Relaxed structures from a DFT study of interstitial H near the interface of HfO2 on Si(001)

They can include metastable forms and reference structures, such as a clean host or a free molecule. Learned potentials proposed many of the starting structures, and made any amorphous part.

A periodic cell (H5Hf39O90Si104, charge +1), relaxed in HSE06:
238
Lattice="10.8885 0 0 0 10.8885 0 -0.3885 -0.5417 31.6355" pbc="T T T"
O 1.33 9.35 0.173
O 1.2 4.145 0.281
Si 7.631 8.372 0.396
Si 0.162 10.478 0.421
Si 5.354 10.692 0.438
Si 2.399 3.062 0.572
Si 5.829 4.965 0.74
Si 10.872 5.179 0.662
Si 2.383 8.217 0.71
Si 7.437 3.172 0.762
Si 1.229 1.308 1.702
Si 9.321 9.472 1.699
Si 6.527 1.323 1.851
Si 9.306 4.018 1.933
Si 3.973 4.1 1.941
Si 6.691 6.789 1.907
Si 3.923 9.493 1.896
Si 1.133 6.739 1.982
Si 8.011 -0.027 3.116
Si 2.551 0.012 3.19
Si 10.722 2.598 3.16
Si 5.28 8.117 3.24
Si 10.62 8.146 3.208
Si 5.214 2.649 3.289
Si 2.584 5.438 3.281
Si 8.052 5.465 3.299
Si 9.35 1.296 4.548
Si 1.19 4.01 4.537
Si 1.153 9.515 4.523
Si 6.665 9.509 4.533
Si 3.873 1.311 4.638
Si 6.628 4.055 4.572
Si 3.91 6.799 4.631
Si 9.38 6.798 4.661
Si 5.292 -0.048 5.921
Si 10.698 -0.044 5.925
Si 8.002 2.683 5.906
Si 10.758 5.394 5.93
Si 2.515 8.164 5.922
Si 7.986 8.163 5.948
Si 2.524 2.691 5.958
Si 5.27 5.407 5.951
Si 1.161 1.325 7.288
Si 6.64 1.325 7.287
Si 3.902 4.049 7.313
Si 9.367 4.045 7.263
Si 1.203 6.768 7.306
Si 6.632 6.788 7.287
Si 3.909 9.495 7.271
Si 9.351 9.498 7.316
Si 2.551 -0.028 8.614
Si 10.71 2.697 8.641
Si 8.014 5.422 8.607
Si 5.253 8.13 8.636
Si 7.99 -0.03 8.67
Si 5.276 2.681 8.654
Si 2.558 5.416 8.682
Si 10.712 8.124 8.658
Si 3.886 1.316 10
Si 9.361 1.349 10.006
Si 1.178 4.04 10.024
Si 6.66 4.078 9.967
Si 9.354 6.749 10.014
Si 3.935 6.773 10.031
Si 1.214 9.497 9.981
Si 6.599 9.486 10.009
Si -0.13 -0.009 11.324
Si 8.018 2.748 11.336
Si 7.944 8.085 11.343
Si 5.227 -0.041 11.369
Si 2.541 2.671 11.379
Si 5.306 5.393 11.365
Si 10.722 5.406 11.394
Si 2.565 8.148 11.357
Si 6.581 1.424 12.613
Si 9.352 9.493 12.564
Si 3.936 4.026 12.706
Si 1.244 6.766 12.711
Si 1.194 1.321 12.779
Si 9.368 4.055 12.782
Si 6.626 6.726 12.788
Si 3.885 9.483 12.778
Si 7.991 0.043 13.79
Si 10.691 8.152 13.929
Si 5.266 2.691 14.114
Si 2.648 5.404 14.077
Si 5.225 8.081 14.123
Si 2.543 -0.03 14.175
Si -0.123 2.721 14.156
Si 7.997 5.369 14.183
Si 6.687 9.593 15.135
Si 9.244 1.313 15.287
Si 9.473 6.772 15.376
Si 1.119 9.419 15.404
Si 1.317 4.084 15.504
Si 3.959 1.302 15.551
Si 6.594 4.02 15.577
Si 3.927 6.716 15.61
Si 8.132 8.351 16.409
Si 1.989 7.616 16.621
Si 10.336 10.602 16.55
Si 5.554 -0.014 16.727
Si 0.34 5.873 16.671
Si 7.676 2.288 16.752
Si 2.919 2.963 16.889
Si 5.146 5.198 17.073
O 9.193 9.486 17.202
O 6.632 1.11 17.305
O 7.002 7.662 17.314
O 4.038 4.019 17.559
H 8.372 2.833 17.944
O 10.61 0.419 18.022
H 2.174 8.042 18.028
O 5.007 9.901 17.959
O -0.039 5.441 18.185
O 2.376 2.336 18.308
O 5.744 5.757 18.5
Hf 5.976 8.011 18.988
Hf 9.236 10.223 19.303
O 7.72 8.978 19.404
Hf 1.001 1.404 19.455
O 3.909 7.899 19.575
O 1.683 10.315 19.572
Hf 3.692 9.998 19.697
O 10.61 2.873 19.801
O 8.086 0.888 19.874
Hf 10.103 4.89 19.914
O 8.565 6.162 19.853
O 4.307 1.068 19.968
O 5.962 3.007 20.026
Hf 3.937 3.17 20.196
Hf 6.812 4.966 20.395
O 10.092 8.766 20.378
O 2.471 4.582 20.468
O 8.498 3.781 20.585
O 5.5 9.743 20.611
O 6.489 7.125 20.703
O 10.48 0.402 20.759
Hf 6.245 0.906 20.765
O 4.808 5.053 21.03
O 2.065 2.001 21.112
Hf 3.354 6.643 21.141
Hf 8.329 7.848 21.156
Hf 9.207 2.035 21.325
O 0.311 5.322 21.517
Hf 0.868 9.617 21.488
O 1.535 7.67 21.605
O 2.987 10.058 21.64
O 7.631 9.88 21.906
O 7.335 1.928 22.165
O 4.069 2.865 22.229
Hf 1.601 3.885 22.19
O 4.434 7.667 22.336
O 9.155 6.432 22.444
O 6.915 4.99 22.453
O 5.249 0.462 22.639
O -0.215 2.803 22.56
Hf 3.217 0.859 22.713
Hf 5.691 9.133 22.76
O 3.053 5.404 22.933
Hf 0.173 6.818 23.027
O 10.298 8.829 22.979
O 1.139 -0.038 23.148
Hf 5.056 4.516 23.183
O 7.396 7.965 23.253
O 9.19 0.763 23.46
Hf 8.611 9.725 23.743
O 2.089 2.376 23.768
O 0.87 5.063 24.04
Hf 7.84 6.008 24.019
Hf 0.12 1.474 24.103
Hf 6.823 1.495 24.094
O 6.055 3.26 24.332
H 2.536 2.938 24.45
O 1.688 7.721 24.383
O 6.661 10.364 24.44
O 3.296 -0.203 24.505
O 5.695 5.969 24.523
O 4.959 8.604 24.761
O 9.946 6.665 24.857
Hf 2.649 5.962 24.951
O 3.577 4.084 25.123
O 8.564 4.426 25.214
Hf 1.683 9.561 25.326
O 0.286 2.863 25.543
O 5.16 1.372 25.614
O 8.839 9.606 25.729
O 0.709 0.39 25.759
O 8.01 1.52 25.781
Hf 10.529 4.813 25.777
O 7.652 7.04 25.831
Hf 4.807 10.295 25.891
Hf 5.679 7.265 26.102
Hf 4.394 2.951 26.539
O 1.43 5.66 26.542
O 3.682 6.793 26.491
Hf 9.411 7.77 26.588
O 0.348 8.716 26.732
O 3.078 9.488 26.79
Hf 7.813 3.288 26.86
O 5.945 4.172 26.908
O 6.224 9.198 27.055
Hf 8.024 -0.139 27.336
O 9.795 3.389 27.346
Hf 0.487 1.816 27.381
O 2.504 2.667 27.404
O 9.904 5.989 27.512
O 9.836 0.489 27.877
O 4.504 0.336 27.951
O 7.108 1.694 28.034
Hf 2.358 6.65 28.131
O 6.128 6.727 28.116
O 8.915 8.899 28.23
O 1.443 0.206 28.536
O 7.842 4.319 28.739
O 3.683 5.253 28.687
Hf -0.059 9.716 28.722
O 4.755 2.936 28.79
Hf 3.142 9.929 28.831
Hf 5.868 4.886 28.904
Hf 10.085 4.623 29.032
O 1.657 8.458 28.988
O 0.515 2.968 29.102
O 6.942 -0.458 29.195
Hf 2.481 3.614 29.211
O 1.208 5.359 29.181
O 4.372 8.418 29.223
Hf 6.358 8.466 29.198
Hf 5.662 1.148 29.31
O 7.476 7.348 30.502
O 10.23 10.251 30.535
O 4.427 -0.065 30.64
O 2.768 2.409 30.769
O 5.38 4.847 30.812
H 7.245 2.293 30.909
O 9.787 5.108 30.921
H 2.647 7.001 31.188
O 6.078 9.004 31.577

A periodic cell (H5Hf39O90Si104, charge +1), relaxed in HSE06:
238
Lattice="10.8885 0 0 0 10.8885 0 -0.3885 -0.5417 31.6355" pbc="T T T"
O 1.326 9.357 0.171
O 1.216 4.189 0.261
Si 7.632 8.377 0.398
Si 0.149 10.476 0.417
Si 5.357 10.695 0.443
Si 2.373 3.06 0.6
Si 5.823 4.981 0.742
Si 10.857 5.188 0.658
Si 2.378 8.223 0.707
Si 7.427 3.179 0.765
Si 1.203 1.308 1.713
Si 9.317 9.473 1.707
Si 6.525 1.326 1.859
Si 9.304 4.017 1.937
Si 3.966 4.104 1.942
Si 6.692 6.796 1.915
Si 3.919 9.498 1.894
Si 1.123 6.746 1.978
Si 8.009 -0.023 3.122
Si 2.546 0.017 3.19
Si 10.709 2.598 3.174
Si 5.275 8.123 3.243
Si 10.619 8.151 3.214
Si 5.212 2.657 3.292
Si 2.576 5.444 3.279
Si 8.052 5.469 3.302
Si 1.187 4.014 4.54
Si 1.153 9.519 4.527
Si 6.662 9.513 4.536
Si 3.87 1.316 4.638
Si 9.342 1.295 4.56
Si 6.627 4.06 4.576
Si 3.905 6.802 4.631
Si 9.38 6.8 4.665
Si 5.288 -0.044 5.923
Si 10.696 -0.043 5.931
Si 7.997 2.686 5.914
Si 10.756 5.396 5.935
Si 2.514 8.166 5.925
Si 2.521 2.694 5.959
Si 5.266 5.411 5.952
Si 7.983 8.165 5.95
Si 1.16 1.326 7.291
Si 6.636 1.327 7.292
Si 9.366 4.047 7.268
Si 3.901 4.051 7.314
Si 1.202 6.77 7.31
Si 6.63 6.79 7.289
Si 3.908 9.497 7.273
Si 9.35 9.498 7.319
Si 2.55 -0.027 8.616
Si 10.709 2.697 8.644
Si 8.013 5.424 8.609
Si 5.253 8.131 8.638
Si 7.989 -0.029 8.672
Si 5.274 2.683 8.658
Si 2.558 5.417 8.684
Si 10.711 8.124 8.662
Si 3.886 1.316 10.002
Si 9.362 1.347 10.009
Si 1.179 4.04 10.026
Si 6.66 4.078 9.969
Si 9.354 6.749 10.016
Si 3.936 6.773 10.033
Si 1.214 9.497 9.983
Si 6.6 9.486 10.011
Si -0.129 -0.011 11.328
Si 8.019 2.748 11.337
Si 7.945 8.084 11.346
Si 5.228 -0.042 11.369
Si 2.541 2.671 11.381
Si 5.308 5.393 11.368
Si 10.723 5.405 11.395
Si 2.566 8.148 11.358
Si 6.583 1.422 12.612
Si 9.354 9.489 12.569
Si 3.937 4.024 12.707
Si 1.246 6.764 12.711
Si 1.195 1.32 12.782
Si 9.371 4.054 12.783
Si 6.629 6.724 12.791
Si 3.887 9.482 12.779
Si 7.993 0.042 13.791
Si 10.694 8.145 13.934
Si 5.269 2.686 14.112
Si 2.65 5.404 14.076
Si 5.228 8.08 14.124
Si 2.546 -0.033 14.176
Si -0.121 2.721 14.158
Si 8.002 5.367 14.186
Si 6.691 9.591 15.136
Si 9.247 1.311 15.287
Si 9.48 6.764 15.386
Si 1.125 9.413 15.403
Si 1.321 4.085 15.504
Si 3.964 1.298 15.551
Si 6.599 4.012 15.573
Si 3.93 6.714 15.608
Si 8.138 8.349 16.408
Si 10.342 10.597 16.544
Si 1.995 7.613 16.625
Si 5.557 -0.019 16.731
Si 0.349 5.867 16.687
Si 7.679 2.284 16.755
Si 2.925 2.963 16.882
Si 5.154 5.194 17.066
O 9.2 9.483 17.197
O 6.633 1.106 17.308
O 7.007 7.665 17.312
O 4.045 4.018 17.559
H 8.373 2.833 17.946
O 10.619 0.413 18.015
H 2.189 8.044 18.028
O 5.013 9.892 17.962
O -0.01 5.429 18.203
O 2.381 2.338 18.3
O 5.763 5.751 18.488
Hf 5.984 8.019 18.986
Hf 9.253 10.218 19.3
Hf 1.013 1.393 19.446
O 7.733 8.981 19.4
O 3.915 7.889 19.587
O 1.689 10.298 19.562
Hf 3.693 10.001 19.709
O 10.617 2.855 19.793
O 8.598 6.158 19.845
O 8.109 0.885 19.864
O 4.328 1.065 19.937
Hf 10.137 4.874 19.94
O 5.977 3.008 20.014
Hf 3.946 3.171 20.173
Hf 6.841 4.97 20.36
O 10.113 8.756 20.362
O 2.498 4.581 20.497
O 8.517 3.78 20.591
O 5.509 9.739 20.615
Hf 6.261 0.913 20.742
O 6.514 7.123 20.684
O 10.505 0.39 20.771
O 4.835 5.058 21.009
O 2.091 1.986 21.079
Hf 3.368 6.629 21.14
Hf 8.356 7.841 21.147
Hf 9.232 2.025 21.337
O 0.349 5.3 21.541
Hf 0.879 9.601 21.494
O 1.553 7.659 21.62
O 2.979 10.081 21.644
O 7.645 9.89 21.895
O 7.35 1.928 22.139
O 4.08 2.881 22.212
Hf 1.654 3.832 22.244
O 4.455 7.656 22.33
O 6.941 5.033 22.423
O 9.169 6.407 22.43
O 5.264 0.488 22.628
O -0.208 2.824 22.559
Hf 3.218 0.899 22.727
Hf 5.708 9.136 22.738
O 10.274 8.79 22.946
O 3.108 5.368 22.995
Hf 0.179 6.788 23.016
Hf 5.115 4.521 23.135
O 1.125 -0.158 23.242
O 7.406 7.964 23.231
O 9.235 0.78 23.434
O 2.086 2.338 23.721
Hf 8.639 9.759 23.711
Hf 7.852 6.03 24.005
Hf 0.218 1.51 24.1
Hf 6.817 1.497 24.055
O 0.888 5.061 24.065
O 6.128 3.281 24.271
O 1.698 7.706 24.399
O 6.661 10.352 24.422
O 3.317 -0.214 24.491
O 5.664 5.939 24.54
O 4.958 8.589 24.748
H 2.892 3.32 24.769
O 9.933 6.657 24.842
Hf 2.639 5.989 24.96
O 8.542 4.441 25.208
O 3.505 3.934 25.263
Hf 1.677 9.603 25.282
O 5.171 1.379 25.579
O 0.283 2.875 25.577
O 8.839 9.621 25.707
O 0.731 0.417 25.8
O 7.992 1.515 25.766
Hf 10.506 4.812 25.784
O 7.634 7.058 25.817
Hf 4.832 10.294 25.841
Hf 5.663 7.258 26.093
O 1.403 5.671 26.546
O 3.668 6.775 26.516
Hf 9.406 7.788 26.56
O 0.342 8.726 26.719
Hf 4.356 2.724 26.799
Hf 7.742 3.293 26.803
O 3.094 9.53 26.771
O 5.825 4.096 26.923
O 6.214 9.224 27.05
Hf 7.999 -0.128 27.301
O 9.72 3.387 27.338
Hf 0.424 1.826 27.405
O 2.425 2.666 27.539
O 9.861 5.998 27.494
O 4.457 0.508 27.925
O 9.802 0.481 27.885
O 7.057 1.7 28.004
Hf 2.299 6.636 28.138
O 6.087 6.729 28.108
O 8.888 8.891 28.211
O 1.408 0.212 28.555
O 7.777 4.34 28.707
Hf -0.076 9.712 28.714
O 3.598 5.24 28.75
Hf 3.132 9.961 28.778
O 4.766 2.935 28.909
Hf 5.802 4.89 28.904
Hf 9.961 4.636 29.024
O 1.669 8.476 28.972
O 0.391 2.988 29.142
O 6.94 -0.447 29.189
O 1.104 5.391 29.192
O 4.406 8.509 29.226
Hf 6.381 8.472 29.185
Hf 2.33 3.649 29.311
Hf 5.688 1.149 29.373
O 7.487 7.361 30.503
O 10.206 10.232 30.531
O 4.443 -0.035 30.656
O 2.713 2.377 30.789
O 5.39 4.9 30.824
H 7.235 2.294 30.908
O 9.732 5.099 30.932
H 2.64 7.009 31.182
O 6.086 9.013 31.585

A periodic cell (H5Hf39O90Si104, charge -1), relaxed in HSE06:
238
Lattice="10.8885 0 0 0 10.8885 0 -0.3885 -0.5417 31.6355" pbc="T T T"
O 1.427 9.419 0.174
O 6.619 9.714 0.162
O 1.251 4.197 0.355
Si 7.697 8.467 0.42
Si 0.221 10.506 0.4
Si 5.557 0 0.614
Si 2.456 3.108 0.576
Si 5.914 4.992 0.729
Si 0.048 5.252 0.698
Si 2.496 8.307 0.72
Si 7.55 3.228 0.831
Si 1.274 1.352 1.699
Si 9.416 9.505 1.735
Si 4.055 4.13 1.944
Si 6.747 6.841 1.896
Si 4.019 9.606 1.91
Si 6.69 1.439 2.047
Si 9.381 4.1 1.997
Si 1.234 6.816 1.99
Si 8.138 0.006 3.202
Si 2.596 0.066 3.206
Si 10.788 2.644 3.184
Si 5.338 8.174 3.241
Si 10.705 8.189 3.24
Si 2.663 5.479 3.283
Si 8.091 5.534 3.329
Si 5.276 2.732 3.371
Si 1.256 4.059 4.549
Si 9.443 1.346 4.609
Si 6.682 4.134 4.633
Si 3.972 6.85 4.642
Si 6.727 9.545 4.558
Si 1.215 9.568 4.557
Si 3.915 1.362 4.665
Si 9.433 6.852 4.685
Si 5.333 -0.014 5.935
Si 8.049 2.723 5.937
Si 10.801 5.427 5.942
Si 2.565 8.197 5.941
Si 10.765 -0.005 5.978
Si 2.567 2.735 5.986
Si 5.312 5.47 5.995
Si 8.033 8.202 5.98
Si 1.213 1.369 7.328
Si 6.674 1.359 7.305
Si 3.939 4.093 7.339
Si 9.41 4.082 7.289
Si 1.238 6.802 7.321
Si 6.675 6.836 7.327
Si 3.951 9.53 7.291
Si 9.389 9.538 7.345
Si 2.587 -0.002 8.639
Si 8.044 5.448 8.631
Si 8.01 -0.003 8.694
Si 5.301 2.707 8.673
Si 10.737 2.725 8.67
Si 2.578 5.443 8.705
Si 10.736 8.146 8.678
Si 5.28 8.164 8.668
Si 3.91 1.341 10.024
Si 9.378 1.373 10.026
Si 6.68 4.101 9.982
Si 9.374 6.774 10.039
Si 1.232 9.522 9.993
Si 6.618 9.516 10.041
Si 1.197 4.067 10.052
Si 3.951 6.801 10.05
Si -0.125 0 11.338
Si 5.231 -0.025 11.397
Si 2.549 2.684 11.401
Si 8.023 2.761 11.351
Si 5.314 5.408 11.377
Si 10.726 5.42 11.419
Si 7.95 8.096 11.369
Si 2.563 8.164 11.37
Si 6.583 1.441 12.628
Si 9.358 9.501 12.585
Si 3.939 4.045 12.718
Si 1.239 6.785 12.73
Si 1.19 1.328 12.793
Si 9.361 4.065 12.799
Si 6.622 6.733 12.809
Si 3.873 9.49 12.795
Si 7.978 0.042 13.797
Si 10.674 8.147 13.964
Si 5.26 2.702 14.123
Si 2.638 5.418 14.082
Si 5.199 8.074 14.136
Si 2.518 -0.037 14.193
Si -0.141 2.719 14.164
Si 7.981 5.365 14.207
Si 6.659 9.59 15.126
Si 9.223 1.309 15.293
Si 9.442 6.765 15.411
Si 1.092 9.412 15.441
Si 3.94 1.309 15.534
Si 1.293 4.098 15.487
Si 6.573 4.018 15.605
Si 3.904 6.709 15.634
Si 8.05 8.319 16.425
Si 1.958 7.596 16.645
Si 10.267 10.569 16.559
Si 5.509 -0.026 16.709
Si 0.306 5.848 16.709
Si 7.65 2.272 16.766
Si 2.87 2.951 16.858
Si 5.11 5.181 17.108
O 9.117 9.46 17.178
O 6.599 1.09 17.284
O 6.884 7.623 17.273
O 3.992 3.992 17.544
O 4.922 9.873 17.882
O 10.495 0.39 18.019
H 8.341 2.802 17.964
H 2.158 8.013 18.049
O 2.257 2.297 18.214
O -0.063 5.367 18.201
O 5.686 5.716 18.54
Hf 5.945 7.931 19.046
O 7.716 8.852 19.347
Hf 9.156 10.181 19.318
Hf 0.949 1.346 19.42
O 1.638 10.264 19.439
O 3.876 7.839 19.567
Hf 3.645 9.965 19.64
O 10.506 2.775 19.756
O 8.519 6.059 19.825
O 8.021 0.856 19.878
O 4.273 1.039 19.864
Hf 10.061 4.786 19.946
O 5.932 2.978 20.047
Hf 3.891 3.147 20.202
O 10.107 8.677 20.237
O 2.451 4.538 20.479
Hf 6.795 4.894 20.527
O 5.493 9.675 20.501
O 8.466 3.717 20.688
O 10.45 0.315 20.761
Hf 6.171 0.913 20.765
O 6.492 7.067 20.775
O 2.036 1.954 21.009
O 4.785 5.007 21.095
Hf 8.386 7.784 21.149
Hf 3.326 6.576 21.154
Hf 9.164 1.941 21.378
Hf 0.812 9.505 21.424
O 0.291 5.214 21.517
O 2.85 10.029 21.538
O 1.49 7.569 21.561
O 7.716 9.77 21.766
O 7.274 1.866 22.218
O 3.996 2.808 22.198
Hf 1.608 3.752 22.261
O 4.362 7.682 22.325
O 9.077 6.268 22.407
O 5.127 0.316 22.476
O -0.268 2.771 22.545
O 6.842 4.774 22.591
Hf 3.152 0.79 22.682
Hf 5.692 9.094 22.676
O 10.166 8.648 22.768
O 3.028 5.345 22.951
Hf 0.119 6.7 22.984
O 7.41 7.938 23.244
O 0.996 -0.318 23.253
Hf 4.949 4.382 23.306
O 9.193 0.75 23.399
O 1.992 2.201 23.627
Hf 8.625 9.688 23.647
O 0.826 5.003 24.043
Hf 7.782 5.977 24.036
Hf 0.183 1.461 24.12
O 6.747 10.454 24.184
O 3.312 -0.413 24.328
Hf 7.105 1.504 24.258
O 1.595 7.662 24.325
O 5.657 2.865 24.453
O 5.677 5.936 24.516
O 5.078 8.676 24.702
O 9.878 6.638 24.818
Hf 2.591 5.919 24.944
O 3.668 4.204 25.187
O 8.497 4.394 25.215
Hf 1.638 9.554 25.174
O 0.248 2.864 25.542
O 8.781 9.623 25.646
H 3.733 1.241 25.659
O 0.783 0.405 25.785
O 8.397 1.65 25.822
Hf 10.473 4.8 25.765
Hf 4.785 10.41 25.829
O 7.597 7.018 25.85
O 6.049 1.059 26.148
Hf 5.621 7.307 26.058
Hf 4.416 2.82 26.41
O 3.602 6.863 26.448
O 1.383 5.603 26.533
Hf 9.359 7.797 26.541
O 0.294 8.738 26.666
O 3.067 9.518 26.689
O 5.992 4.12 26.9
Hf 7.849 3.318 27.002
O 6.137 9.197 27.014
Hf 7.922 -0.011 27.238
Hf 0.484 1.844 27.368
O 2.491 2.707 27.378
O 9.85 3.482 27.384
O 9.907 6.052 27.513
O 9.817 0.487 27.839
O 4.417 0.405 28.014
Hf 2.268 6.628 28.073
O 5.998 6.774 28.102
O 8.845 8.911 28.176
O 7.324 1.82 28.255
O 1.395 0.215 28.552
Hf -0.146 9.738 28.648
Hf 3.054 9.922 28.63
O 4.736 2.976 28.74
O 3.652 5.325 28.71
O 7.856 4.473 28.768
Hf 5.814 4.905 28.842
O 1.626 8.423 28.895
O 6.911 -0.409 29.082
O 0.527 2.987 29.123
Hf 10.105 4.691 29.051
Hf 6.366 8.528 29.111
Hf 2.501 3.621 29.165
O 1.192 5.374 29.208
Hf 5.661 1.2 29.299
O 4.438 8.711 29.414
O 7.46 7.479 30.513
O 10.228 10.207 30.525
O 2.781 2.457 30.766
O 5.433 4.814 30.794
O 4.792 0.326 30.925
H 7.411 2.283 31.026
O 9.827 5.157 30.969
H 2.754 7.07 31.211

A periodic cell (H5Hf39O90Si104, charge -1), relaxed in HSE06:
238
Lattice="10.8885 0 0 0 10.8885 0 -0.3885 -0.5417 31.6355" pbc="T T T"
O 6.43 9.548 0.065
O 1.298 9.384 0.211
O 1.124 4.122 0.357
Si 7.597 8.386 0.44
Si 0.112 10.499 0.438
Si 5.323 10.705 0.49
Si 2.353 3.067 0.592
Si 5.818 5.007 0.749
Si 10.822 5.194 0.676
Si 2.35 8.246 0.738
Si 7.422 3.202 0.782
Si 1.187 1.321 1.73
Si 9.29 9.488 1.734
Si 6.501 1.357 1.875
Si 3.945 4.128 1.933
Si 3.883 9.516 1.939
Si 9.261 4.053 1.976
Si 1.095 6.759 1.992
Si 6.668 6.806 1.96
Si 7.981 0.001 3.137
Si 2.507 0.032 3.221
Si 10.689 2.624 3.181
Si 10.593 8.165 3.232
Si 5.183 2.685 3.3
Si 2.558 5.46 3.284
Si 8.02 5.489 3.348
Si 5.246 8.139 3.271
Si 1.166 4.035 4.547
Si 3.844 1.341 4.648
Si 9.319 1.32 4.568
Si 6.593 4.075 4.601
Si 3.874 6.816 4.65
Si 1.121 9.532 4.551
Si 6.636 9.536 4.551
Si 9.356 6.824 4.692
Si 5.262 -0.02 5.933
Si 10.665 -0.022 5.944
Si 7.972 2.702 5.928
Si 10.737 5.415 5.948
Si 2.487 8.182 5.943
Si 2.497 2.717 5.97
Si 5.236 5.43 5.972
Si 7.957 8.191 5.967
Si 1.135 1.348 7.297
Si 6.612 1.345 7.304
Si 3.873 4.07 7.33
Si 9.343 4.066 7.276
Si 1.177 6.787 7.326
Si 6.604 6.812 7.3
Si 3.884 9.518 7.282
Si 9.322 9.522 7.334
Si 2.526 -0.005 8.62
Si 7.99 5.445 8.614
Si 5.229 8.154 8.648
Si 7.962 -0.008 8.687
Si 5.25 2.702 8.666
Si 10.686 2.716 8.652
Si 2.533 5.436 8.699
Si 10.684 8.145 8.669
Si 3.862 1.336 10.007
Si 9.339 1.367 10.017
Si 1.154 4.057 10.036
Si 6.637 4.1 9.971
Si 3.913 6.795 10.041
Si 9.329 6.77 10.023
Si 1.19 9.519 9.982
Si 6.575 9.506 10.024
Si 10.739 0.007 11.331
Si 7.996 2.771 11.337
Si 5.201 -0.02 11.376
Si 2.521 2.691 11.388
Si 5.288 5.415 11.37
Si 10.698 5.426 11.398
Si 7.921 8.102 11.355
Si 2.538 8.172 11.357
Si 6.56 1.446 12.609
Si 9.338 9.504 12.571
Si 3.919 4.049 12.708
Si 1.222 6.787 12.71
Si 1.175 1.336 12.782
Si 9.342 4.077 12.782
Si 6.605 6.743 12.799
Si 3.857 9.5 12.779
Si 7.971 0.06 13.776
Si 10.67 8.155 13.944
Si -0.141 2.746 14.143
Si 5.255 2.716 14.112
Si 2.634 5.438 14.07
Si 5.194 8.096 14.122
Si 2.523 -0.016 14.18
Si 7.981 5.389 14.194
Si 6.665 9.605 15.11
Si 9.23 1.333 15.261
Si 9.454 6.779 15.404
Si 1.102 9.422 15.408
Si 3.951 1.324 15.533
Si 1.298 4.119 15.476
Si 6.578 4.044 15.586
Si 3.912 6.732 15.62
Si 8.081 8.354 16.407
Si 10.302 -0.283 16.52
Si 1.972 7.622 16.635
Si 5.545 0 16.704
Si 7.675 2.308 16.74
Si 0.325 5.87 16.708
Si 2.892 2.987 16.845
Si 5.137 5.22 17.102
O 9.14 9.51 17.139
O 6.628 1.127 17.259
O 6.936 7.667 17.283
O 4.009 4.038 17.523
H 8.378 2.838 17.931
O 5.008 9.911 17.902
O 10.571 0.425 17.97
H 2.187 8.05 18.034
O 2.283 2.342 18.2
O -0.013 5.397 18.205
O 5.732 5.759 18.524
Hf 6.034 7.981 19.069
Hf 9.204 10.239 19.274
Hf 0.98 1.407 19.426
O 7.786 8.902 19.367
O 1.718 10.323 19.46
O 3.967 7.9 19.564
O 10.542 2.828 19.735
Hf 3.73 10.002 19.667
O 8.591 6.104 19.811
O 8.02 0.888 19.86
O 4.298 1.094 19.873
O 5.957 3.05 19.984
Hf 10.121 4.83 19.964
O 10.193 8.725 20.143
Hf 3.921 3.218 20.195
O 2.51 4.614 20.477
Hf 6.866 4.964 20.487
O 5.602 9.77 20.544
O 10.44 0.368 20.661
Hf 6.183 0.988 20.718
O 8.513 3.764 20.681
O 6.598 7.133 20.794
O 2.107 2.038 20.987
O 4.845 5.073 21.079
Hf 3.39 6.656 21.167
Hf 8.523 7.863 21.185
Hf 0.907 9.535 21.312
Hf 9.175 1.97 21.366
O 0.36 5.222 21.547
O 3.036 9.961 21.542
O 1.558 7.592 21.576
O 7.862 9.751 21.843
O 7.227 1.973 22.135
O 4.025 2.886 22.209
Hf 1.687 3.772 22.285
O 4.51 7.683 22.336
O 9.163 6.265 22.408
O -0.19 2.754 22.519
O 6.909 4.875 22.539
O 5.222 0.409 22.609
O 1.145 0.055 22.725
Hf 3.13 0.793 22.697
O 10.227 8.635 22.666
Hf 5.878 9.097 22.69
O 3.031 5.463 22.932
Hf 0.17 6.719 22.981
Hf 4.998 4.519 23.211
O 9.104 0.902 23.312
O 7.529 7.917 23.328
O 2.066 2.237 23.694
Hf 8.841 9.784 23.788
Hf 0.197 1.383 24.009
Hf 6.801 1.402 24.041
Hf 7.85 5.979 24.024
O 0.864 4.979 24.087
O 6.855 10.317 24.209
O 5.831 3.135 24.431
O 1.589 7.704 24.383
O 3.086 -0.377 24.489
O 5.726 5.958 24.518
O 5.052 8.626 24.742
O -0.214 10.355 24.729
O 9.923 6.596 24.865
O 3.635 4.248 25.014
Hf 2.594 5.98 24.958
O 8.56 4.315 25.247
Hf 1.449 9.482 25.361
O 5.103 1.144 25.527
O 0.222 2.671 25.576
O 7.922 1.414 25.801
Hf 10.52 4.695 25.77
O 8.603 9.395 25.8
O 7.629 6.838 25.938
Hf 4.575 10.172 25.91
H 1.38 0.574 26.077
Hf 5.681 7.237 26.092
Hf 4.401 2.912 26.166
O 3.668 6.809 26.484
O 1.422 5.613 26.568
Hf 9.336 7.664 26.627
O 0.276 8.639 26.847
Hf 7.813 3.18 26.897
O 2.947 9.418 26.886
O 5.883 3.96 26.977
O 6.12 9.139 27.084
Hf 7.97 -0.253 27.338
Hf 0.519 1.761 27.441
O 2.638 2.666 27.36
O 9.8 3.293 27.409
O 9.918 5.882 27.527
O 9.877 0.372 27.748
O 4.436 0.286 27.991
O 7.126 1.603 28.094
Hf 2.359 6.62 28.145
O 6.092 6.653 28.123
O 8.88 8.814 28.286
O 1.395 0.158 28.66
O 3.714 5.244 28.694
O 7.829 4.258 28.75
Hf -0.105 9.641 28.754
Hf 5.86 4.798 28.934
Hf 3.084 9.881 28.878
Hf 10.149 4.564 29.036
O 0.612 2.93 29.095
O 4.797 2.91 29.14
O 1.606 8.394 29.064
Hf 2.614 3.558 29.171
O 1.251 5.308 29.209
Hf 6.293 8.389 29.189
O 6.91 10.328 29.222
Hf 5.626 1.082 29.308
O 4.317 8.361 29.299
O 7.439 7.362 30.558
O 10.149 10.249 30.565
O 4.401 -0.084 30.698
O 2.702 2.387 30.806
O 5.406 4.988 30.86
O 9.77 5.093 30.917
H 7.321 2.316 30.966
H 2.627 7.029 31.23
